Relaxed point defects in Zn2HfO4 (P4122)

Each is one defect in a periodic cell, named by the atoms that it adds and removes. Nearby atoms may have rearranged, and its site needn't be the most stable one. Unless it was free, the lattice is the bulk crystal's, which may come from another functional.

One Zn vacancy (Hf16O64Zn31, net moment 1.9 μB), relaxed in r2SCAN:
111
Lattice="6.1716 6.1716 -8.6096 6.1716 -6.1716 -8.6096 -6.1716 -6.1716 -8.6096" pbc="T T T"
Zn 4.944 -6.143 -23.77
O 6.142 -4.592 -23.592
O 4.62 -6.205 -21.601
Zn 4.577 -4.562 -20.49
O 2.948 -7.715 -19.48
O 3.036 -1.691 -19.465
Hf 7.551 -3.108 -19.381
O 2.935 -4.572 -19.298
O 6.194 -4.622 -19.31
Zn 4.599 -1.534 -18.286
O 1.707 -9.322 -17.336
O 1.567 -6.116 -17.28
O 1.594 -3.232 -17.282
O 7.782 -3.21 -17.31
O 10.798 -0.045 -17.251
O 4.597 -6.139 -17.162
Hf 3.091 -4.762 -17.234
Zn 6.162 -4.815 -17.227
O 4.569 -3.208 -17.149
O 1.663 -0.049 -17.141
Zn 1.591 -7.752 -16.17
Zn 7.761 -1.539 -16.158
Zn 1.608 -1.649 -16.067
O 3.216 -4.559 -15.155
O 6.121 -4.596 -15.156
Hf -1.341 -9.28 -15.107
Zn -1.394 -6.2 -15.076
Zn 4.807 -6.181 -15.081
O -0.059 -4.624 -15.126
Hf 4.771 -3.071 -15.089
Zn 4.795 0.027 -15.072
O 3.23 -7.783 -14.999
O -0.015 -7.721 -15.016
Hf -1.432 -3.104 -15.045
O -0.041 -1.598 -14.989
O 3.244 -1.59 -14.968
O 9.404 -1.602 -15.009
O 6.132 -1.546 -15.02
Zn 1.568 -4.608 -13.994
Zn 7.733 -4.558 -13.993
Zn 1.617 1.558 -13.996
Zn 7.799 1.625 -13.995
O -1.576 -9.093 -13.014
O -1.547 -6.189 -12.973
O 4.577 -6.215 -13
O -1.608 -2.944 -12.99
O 4.586 -2.93 -13.022
O 4.629 -0.043 -12.97
Zn -0.025 -7.567 -12.913
Hf 3.071 -7.607 -12.944
Hf -3.105 -7.516 -12.881
O 1.552 -6.234 -12.863
O 7.766 -2.91 -12.857
Zn -0.007 -1.365 -12.907
Hf 3.103 -1.405 -12.9
Zn 6.201 -1.379 -12.917
Hf 9.264 -1.37 -12.933
O 7.75 -0.006 -12.879
O 1.6 -9.139 -12.832
O 1.616 -2.959 -12.835
O 1.579 -0.055 -12.834
Zn 4.525 -4.567 -11.922
Zn -1.578 -4.583 -11.819
Zn 4.636 1.586 -11.831
O 2.899 -7.77 -10.868
O 0.05 -7.736 -10.82
Zn 1.385 -6.172 -10.755
O 6.125 -4.511 -10.848
Hf 7.577 -3.161 -10.758
Hf 1.412 -3.084 -10.756
O 0.036 -1.577 -10.827
O 2.967 -1.606 -10.84
O 6.26 -1.529 -10.839
Zn 1.362 -0.012 -10.763
Zn 7.589 0.023 -10.778
O 0.059 -4.607 -10.709
O 2.943 -4.581 -10.707
O -3.148 -4.468 -10.654
O 2.964 1.607 -10.679
O 6.257 1.591 -10.7
Hf 7.596 3.199 -10.735
O 6.129 4.624 -10.738
Zn -1.607 -1.61 -9.69
Zn 4.64 -1.575 -9.703
Zn 4.422 4.42 -9.69
O 1.593 -6.089 -8.68
O 1.603 -3.238 -8.692
O 1.553 0.02 -8.679
Hf -3.158 -4.769 -8.621
Zn 0.026 -4.758 -8.602
Hf 3.201 -4.749 -8.645
O 4.609 0.048 -8.56
Hf 3.066 1.378 -8.608
Zn 6.174 1.381 -8.624
O -1.527 -6.086 -8.54
O -1.54 -3.227 -8.51
O 4.484 -3.138 -8.524
O 4.576 2.897 -8.512
Zn 1.612 -1.596 -7.499
O 3.258 -4.587 -6.569
O -2.908 -4.58 -6.522
O -0.004 -4.596 -6.501
O 3.207 1.597 -6.547
Hf -1.367 -3.082 -6.448
O -0.031 -1.553 -6.388
O 3.253 -1.579 -6.365
O -1.599 -2.943 -4.371
O 1.583 -0.032 -4.397
O 1.586 -2.916 -4.201
Zn 0.032 -1.229 -4.219
Zn 0.18 0.178 -1.08
